Relaxed structures from a DFT study of La in place of Hf paired with a vacancy of O at the 180° domain wall on (100) in polar orthorhombic (Pca21) Hf0.5Zr0.5O2

They can include metastable forms and reference structures, such as a clean host or a free molecule. Learned potentials proposed many of the starting structures, and made any amorphous part.

The defect with the wall at one place (Hf31LaO127Zr32, charge +1), relaxed in r2SCAN+rVV10:
191
Lattice="5.0629 5.039 0 -5.0629 5.039 0 -0.0854 -0.0874 41.9046" pbc="T T T"
Hf 0.101 4.935 0.169
Hf 0.101 9.974 0.17
O -2.837 5.783 0.579
O 2.225 5.783 0.579
O -1.231 3.432 1.249
O -1.231 8.471 1.249
O 1.285 3.594 1.359
O 1.285 8.633 1.359
O -0.481 0.803 1.919
O -0.481 5.842 1.919
Zr -2.421 4.907 2.445
Zr 2.642 4.907 2.445
Hf 0.069 2.57 2.774
Hf 0.069 7.609 2.774
O -3.104 6.657 3.219
O 1.959 6.657 3.219
O -1.168 3.944 3.846
O 3.895 3.944 3.846
O -3.719 3.931 3.982
O 1.344 3.931 3.982
O -0.593 1.568 4.506
O -0.593 6.607 4.506
Zr -2.45 2.559 5.048
Zr -2.45 7.598 5.048
Hf 0.082 4.899 5.384
Hf 0.082 9.938 5.384
O -3.138 5.874 5.868
O 1.925 5.874 5.868
O -1.174 3.529 6.445
O -1.174 8.568 6.444
O 1.342 3.532 6.606
O 1.342 8.571 6.606
O -0.601 0.86 7.124
O -0.601 5.899 7.124
Zr -2.45 4.907 7.664
Zr 2.613 4.907 7.664
Hf 0.078 2.563 7.996
Hf 0.078 7.602 7.996
O -3.147 6.626 8.497
O 1.916 6.626 8.497
O -1.176 3.93 9.06
O 3.887 3.93 9.059
O -3.722 3.932 9.226
O 1.341 3.932 9.226
O -0.607 1.561 9.742
O -0.607 6.6 9.743
Zr -2.454 2.554 10.279
Zr -2.454 7.592 10.279
Hf 0.076 4.898 10.611
Hf 0.076 9.938 10.61
O -3.152 5.875 11.121
O 1.91 5.876 11.121
O -1.179 3.532 11.678
O -1.178 8.572 11.675
O 1.338 3.528 11.847
O 1.338 8.566 11.846
O -0.611 0.862 12.363
O -0.611 5.899 12.364
Zr -2.456 4.906 12.894
Zr 2.607 4.907 12.893
Hf 0.072 2.562 13.226
Hf 0.073 7.6 13.224
O -3.157 6.622 13.742
O 1.907 6.622 13.744
O -1.182 3.926 14.301
O 3.881 3.923 14.29
O -3.727 3.933 14.463
O 1.335 3.933 14.47
O -0.615 1.558 14.984
O -0.612 6.596 14.987
Zr -2.46 2.55 15.508
Zr -2.458 7.59 15.507
Hf 0.07 4.896 15.846
Hf 0.07 9.933 15.837
O -3.156 5.871 16.363
O 1.902 5.875 16.367
O -1.185 3.532 16.928
O -1.182 8.574 16.899
O 1.332 3.521 17.09
O 1.331 8.552 17.078
O -0.61 0.868 17.605
O -0.619 5.893 17.622
Zr -2.469 4.907 18.118
Zr 2.611 4.898 18.119
Hf 0.065 2.568 18.461
Hf 0.075 7.593 18.46
O -3.17 6.621 18.988
O 1.903 6.603 19.004
O 3.895 3.914 19.487
O -1.192 3.933 19.571
O 1.342 3.946 19.715
O -3.728 3.951 19.663
O -0.633 1.575 20.241
O -0.573 6.612 20.304
Zr -2.491 2.549 20.735
Zr -2.453 7.614 20.732
Hf -4.948 4.944 21.045
Hf 0.05 4.829 21.105
O -3.125 5.936 21.627
O 1.82 5.948 21.753
O -1.245 8.734 22.045
O -1.209 3.358 22.237
O -3.675 3.621 22.199
O 1.332 3.513 22.357
O -0.658 5.596 22.884
O -0.421 0.778 22.987
Zr -2.499 4.905 23.391
Zr 2.677 4.893 23.402
La 0.121 7.501 23.605
Hf 0.056 2.598 23.728
O 2.284 6.645 24.333
O -2.875 6.713 24.288
O -1.171 4.069 24.948
O 3.844 3.912 24.991
O -3.671 3.971 25.046
O 1.301 4.008 24.959
O -0.387 1.714 25.63
Zr -2.409 2.595 26.09
Zr 2.451 2.674 26.096
Hf -4.975 4.916 26.389
Hf 0.076 4.747 26.52
O -3.07 5.888 26.874
O 1.853 5.888 26.877
O -1.252 8.593 27.478
O -1.22 3.541 27.578
O 1.253 3.52 27.608
O 1.292 8.592 27.592
O -0.581 5.995 28.002
O -0.512 0.808 28.233
Zr -2.537 4.956 28.701
Zr 2.584 4.965 28.72
Hf 0.058 7.689 29.011
Hf 0.04 2.568 29.098
O -2.928 6.796 29.414
O 2.228 6.808 29.397
O 3.732 3.839 30.143
O 1.186 4.162 30.139
O -1.33 3.877 30.153
O -3.885 4.157 30.158
O 0.129 6.733 30.799
O 0.106 1.729 30.912
Zr -2.692 2.595 31.329
Zr 2.361 2.592 31.334
Hf -0.161 4.925 31.643
Hf 4.894 4.908 31.663
O -2.142 5.83 32.028
O 2.909 5.814 32.021
O 1.11 3.503 32.713
O 1.106 8.531 32.708
O -1.409 3.56 32.822
O -1.407 8.596 32.824
O 0.466 0.823 33.391
O 0.466 5.88 33.373
Zr -2.698 4.907 33.927
Zr 2.36 4.91 33.926
Hf -0.16 2.57 34.257
Hf -0.16 7.609 34.263
O -2.025 6.651 34.69
O 3.036 6.654 34.685
O -3.961 3.943 35.306
O 1.099 3.945 35.304
O -1.414 3.939 35.442
O 3.647 3.941 35.443
O 0.507 1.579 35.984
O 0.511 6.613 35.982
Zr -2.686 2.566 36.535
Zr 2.375 2.566 36.535
Hf -0.15 4.902 36.874
Hf 4.913 4.904 36.873
O -2.008 5.866 37.324
O 3.055 5.865 37.324
O 1.112 3.538 37.917
O 1.112 8.576 37.916
O -1.409 3.52 38.039
O -1.409 8.559 38.039
O 0.485 0.836 38.629
O 0.485 5.875 38.629
Zr -2.654 4.902 39.143
Zr 2.409 4.902 39.143
Hf -0.173 2.57 39.476
Hf -0.173 7.61 39.475
O -2.134 6.71 39.91
O 2.93 6.71 39.91
O -3.867 3.848 40.539
O 1.196 3.849 40.539
O -1.323 4.066 40.633
O 3.74 4.066 40.633
O 0.155 1.658 41.275
O 0.155 6.697 41.275
Zr -2.651 2.52 41.751
Zr 2.412 2.52 41.751
